Relaxed structures: R-3m KDyS2(0001) on P-3m1 BaMg2Bi2(0001)

4 cells of KDyS2(0001) on 3 of BaMg2Bi2(0001), with [11-20] along [1-100]; the film is strained by +4.8% and +4.8% in the plane and −3.3% along its normal. The learned potential PET-MAD placed the film on the substrate, for up to three pairs of terminations. DFT then relaxed up to 6 Å on each side of the interface, with the rest of the substrate held and the rest of the film rigid, and the same atoms of each slab alone.

The interface (9 Ba, 18 Bi, 12 Dy, 12 K, 18 Mg and 24 S atoms), relaxed in r2SCAN+rVV10:
93
Lattice="0 8.4186 0 -7.2907 -4.2093 0 0 0 60.48" pbc="T T F"
Mg -4.864 -2.804 7.569
Mg -2.433 1.406 7.569
Mg -0.003 5.615 7.569
Bi -2.431 -1.402 8.121
Bi -4.861 2.807 8.121
Bi -0.001 2.807 8.121
Ba -7.288 -4.205 10.422
Ba -4.858 0.004 10.422
Ba -2.428 4.213 10.422
Bi -4.861 -2.806 12.625
Bi -2.43 1.403 12.625
Bi 0 5.612 12.625
Mg -2.43 -1.403 13.556
Mg -4.861 2.806 13.556
Mg 0 2.806 13.556
Mg -4.861 -2.806 15.571
Mg -2.43 1.403 15.571
Mg 0 5.612 15.571
Bi -2.43 -1.403 16.503
Bi -4.861 2.806 16.503
Bi 0 2.806 16.503
Ba -4.861 0 18.688
Ba 0 0 18.688
Ba -2.43 4.209 18.688
Bi -4.861 -2.806 20.873
Bi -2.43 1.403 20.873
Bi 0 5.612 20.873
Mg -2.43 -1.403 21.805
Mg -4.861 2.806 21.805
Mg 0 2.806 21.805
Mg -4.861 -2.806 23.819
Mg -2.43 1.403 23.819
Mg 0 5.612 23.819
Bi -2.43 -1.403 24.751
Bi -4.861 2.806 24.751
Bi 0 2.806 24.751
Ba -4.864 -0.034 26.93
Ba -0.035 -0.003 26.955
Ba -2.404 4.209 26.96
Bi -4.875 -2.752 29.241
Bi -7.28 1.332 29.278
Bi -2.454 1.317 29.279
Mg -4.861 2.797 29.554
Mg -0.106 2.745 30.082
Mg -2.347 6.931 30.116
K -4.81 0.282 32.373
K -4.8 4.45 32.544
S -3.536 -1.845 34.145
S -7.21 -3.981 34.238
S -7.196 0.204 34.196
S -3.575 2.321 34.218
Dy -6.027 -1.873 35.629
Dy -2.313 0.23 35.577
Dy -6.024 2.321 35.635
Dy -2.302 4.428 35.572
S -4.767 0.214 37.014
S -1.141 2.336 37.017
S -4.756 4.44 36.996
S -1.149 6.526 37.012
K -7.207 -3.988 39.115
K -3.562 -1.884 39.115
K -7.207 0.221 39.115
K -3.562 2.326 39.115
S -5.992 -1.883 41.225
S -2.347 0.221 41.225
S -5.992 2.326 41.225
S -2.347 4.43 41.225
Dy -4.775 0.221 42.633
Dy -1.13 2.326 42.633
Dy -4.775 4.431 42.633
Dy -1.13 6.535 42.633
S -7.207 -3.989 44.042
S -3.561 -1.885 44.042
S -7.207 0.22 44.042
S -3.561 2.325 44.042
K -5.992 -1.884 46.152
K -2.346 0.221 46.152
K -5.992 2.326 46.152
K -2.346 4.43 46.152
S -4.802 0.222 48.243
S -1.107 2.326 48.244
S -4.802 4.431 48.243
S -1.107 6.535 48.244
Dy -3.534 -1.886 49.62
Dy -3.534 2.323 49.62
Dy -7.237 -3.994 49.696
Dy -7.237 0.215 49.696
S -2.366 0.221 51.037
S -2.366 4.43 51.037
S -5.963 -1.885 51.098
S -5.963 2.324 51.098
K -4.74 0.217 52.868
K -4.74 4.427 52.868

The strained slab of R-3m KDyS2(0001) alone (12 Dy, 12 K and 24 S atoms), relaxed in r2SCAN+rVV10:
48
Lattice="0 8.4186 0 -7.2907 -4.2093 0 0 0 33.6" pbc="T T F"
K -4.823 0.185 6.587
K -4.822 4.394 6.587
S -3.594 -1.919 8.331
S -3.594 2.29 8.331
S -7.196 -4.023 8.39
S -7.196 0.187 8.39
Dy -2.32 0.184 9.73
Dy -2.321 4.393 9.73
Dy -6.032 -1.92 9.801
Dy -6.031 2.29 9.802
S -4.763 0.185 11.176
S -1.167 2.289 11.168
S -4.763 4.394 11.176
S -1.167 6.498 11.168
K -7.216 -4.023 13.279
K -3.571 -1.919 13.279
K -7.216 0.186 13.279
K -3.571 2.291 13.279
S -6.002 -1.918 15.388
S -2.356 0.186 15.388
S -6.002 2.291 15.388
S -2.356 4.396 15.388
Dy -4.785 0.186 16.796
Dy -1.139 2.291 16.796
Dy -4.785 4.396 16.796
Dy -1.139 6.5 16.796
S -7.216 -4.024 18.205
S -3.571 -1.92 18.205
S -7.216 0.185 18.205
S -3.571 2.29 18.205
K -6.001 -1.919 20.315
K -2.356 0.186 20.315
K -6.001 2.291 20.315
K -2.356 4.395 20.315
S -4.811 0.187 22.406
S -1.117 2.291 22.407
S -4.811 4.396 22.406
S -1.117 6.5 22.407
Dy -3.543 -1.921 23.783
Dy -3.543 2.288 23.783
Dy -7.246 -4.029 23.86
Dy -7.246 0.18 23.86
S -2.376 0.186 25.2
S -2.376 4.395 25.2
S -5.972 -1.92 25.262
S -5.972 2.289 25.262
K -4.75 0.183 27.031
K -4.75 4.392 27.031
